Relaxed crystal structures

Cu3Ga3Te4Se2 (C2), relaxed in r2SCAN+rVV10:
{"group": "C2", "cell": {"a": 35.382, "b": 5.875, "c": 5.86, "beta": 99.27}, "sites": [["Cu", "4c", 0.0363, 0, 0.2854], ["Cu", "4c", 0.1253, 0.5145, 0.3844], ["Cu", "4c", 0.2057, 0.5201, 0.9399], ["Ga", "4c", 0.0385, 0.498, 0.7887], ["Ga", "4c", 0.1246, 0.9961, 0.865], ["Ga", "4c", 0.2066, 0.9907, 0.4686], ["Te", "4c", 0.0812, 0.2501, 0.5629], ["Te", "4c", 0.0811, 0.7529, 0.0913], ["Te", "4c", 0.1663, 0.2633, 0.1652], ["Te", "4c", 0.2499, 0.2538, 0.7637], ["Se", "2a", 0, 0.2501, 0], ["Se", "2b", 0, 0.7478, 0.5], ["Se", "4c", 0.1649, 0.7494, 0.6637]]}

Ga2TeSe (P63mc), relaxed in r2SCAN+rVV10:
{"group": "P6_3mc", "cell": {"a": 3.919, "c": 16.524}, "sites": [["Ga", "2b", "1/3", "2/3", 0.175], ["Ga", "2b", "1/3", "2/3", 0.3219], ["Se", "2b", "1/3", "2/3", 0.609], ["Te", "2b", "1/3", "2/3", 0.9018]]}

GaTe (P63/mmc), relaxed in r2SCAN+rVV10:
{"group": "P6_3/mmc", "cell": {"a": 4.068, "c": 16.986}, "sites": [["Ga", "4f", "1/3", "2/3", 0.1786], ["Te", "4f", "1/3", "2/3", 0.6044]]}

GaTe (C2/m), relaxed in r2SCAN+rVV10:
{"group": "C2/m", "cell": {"a": 17.598, "b": 4.084, "c": 10.544, "beta": 105.31}, "sites": [["Ga", "4i", 0.9371, 0, 0.4175], ["Ga", "4i", 0.2604, 0, 0.1987], ["Ga", "4i", 0.3623, 0, 0.0829], ["Te", "4i", 0.9591, 0, 0.1747], ["Te", "4i", 0.6605, 0, 0.1751], ["Te", "4i", 0.345, 0, 0.4482]]}

Ga4Te3Se (P63/mmc), relaxed in r2SCAN+rVV10:
{"group": "P6_3/mmc", "cell": {"a": 7.998, "c": 16.693}, "sites": [["Ga", "4e", 0, 0, 0.1775], ["Ga", "12k", 0.4941, 0.9882, 0.1772], ["Te", "12k", 0.8328, 0.6656, 0.1016], ["Se", "4f", "1/3", "2/3", 0.1101]]}

Ga3Te2Se (Cmcm), relaxed in r2SCAN+rVV10:
{"group": "Cmcm", "cell": {"a": 11.909, "b": 6.873, "c": 16.655}, "sites": [["Ga", "8f", 0, 0.0144, 0.1771], ["Ga", "16h", 0.1581, 0.4869, 0.1771], ["Te", "16h", 0.3338, 0.3292, 0.1025], ["Se", "8f", 0, 0.3301, 0.1063]]}

Ga6Te5Se (Cmc21), relaxed in r2SCAN+rVV10:
{"group": "Cmc2_1", "cell": {"a": 12.065, "b": 6.967, "c": 16.774}, "sites": [["Ga", "4a", 0, 0.0162, 0.1775], ["Ga", "8b", 0.1595, 0.4944, 0.1775], ["Ga", "4a", 0, 0.0075, 0.3222], ["Ga", "8b", 0.1642, 0.4988, 0.3222], ["Te", "8b", 0.3333, 0.335, 0.1035], ["Se", "4a", 0, 0.335, 0.111], ["Te", "4a", 0, 0.3359, 0.402], ["Te", "8b", 0.3337, 0.3346, 0.3964]]}

GaTe (P-3m1), relaxed in r2SCAN+rVV10:
{"group": "P-3m1", "cell": {"a": 4.094, "c": 8.386}, "sites": [["Ga", "2c", 0, 0, 0.3559], ["Te", "2d", "1/3", "2/3", 0.2079]]}

Ga6Te5Se (P-1), relaxed in r2SCAN+rVV10:
{"group": "P-1", "cell": {"a": 8.962, "b": 8.06, "c": 10.434, "alpha": 89.93, "beta": 105.09, "gamma": 77.08}, "sites": [["Ga", "2i", 0.8723, 0.5328, 0.4166], ["Ga", "2i", 0.8742, 0.0305, 0.4164], ["Ga", "2i", 0.5162, 0.8772, 0.197], ["Ga", "2i", 0.5156, 0.3642, 0.1951], ["Ga", "2i", 0.7186, 0.822, 0.0768], ["Ga", "2i", 0.7228, 0.318, 0.0807], ["Te", "2i", 0.9163, 0.5222, 0.1711], ["Te", "2i", 0.9204, 0.0192, 0.1718], ["Te", "2i", 0.3172, 0.6702, 0.178], ["Se", "2i", 0.3338, 0.1659, 0.1671], ["Te", "2i", 0.6865, 0.8299, 0.4498], ["Te", "2i", 0.6869, 0.3261, 0.4472]]}

Ga6Te5Se (P-62m), relaxed in r2SCAN+rVV10:
{"group": "P-62m", "cell": {"a": 6.968, "c": 16.742}, "sites": [["Ga", "6i", 0.3153, 0, 0.0726], ["Ga", "6i", 0.334, 0, 0.4276], ["Te", "4h", "1/3", "2/3", 0.1451], ["Te", "6i", 0.6675, 0, 0.3513], ["Se", "2e", 0, 0, 0.1418]]}
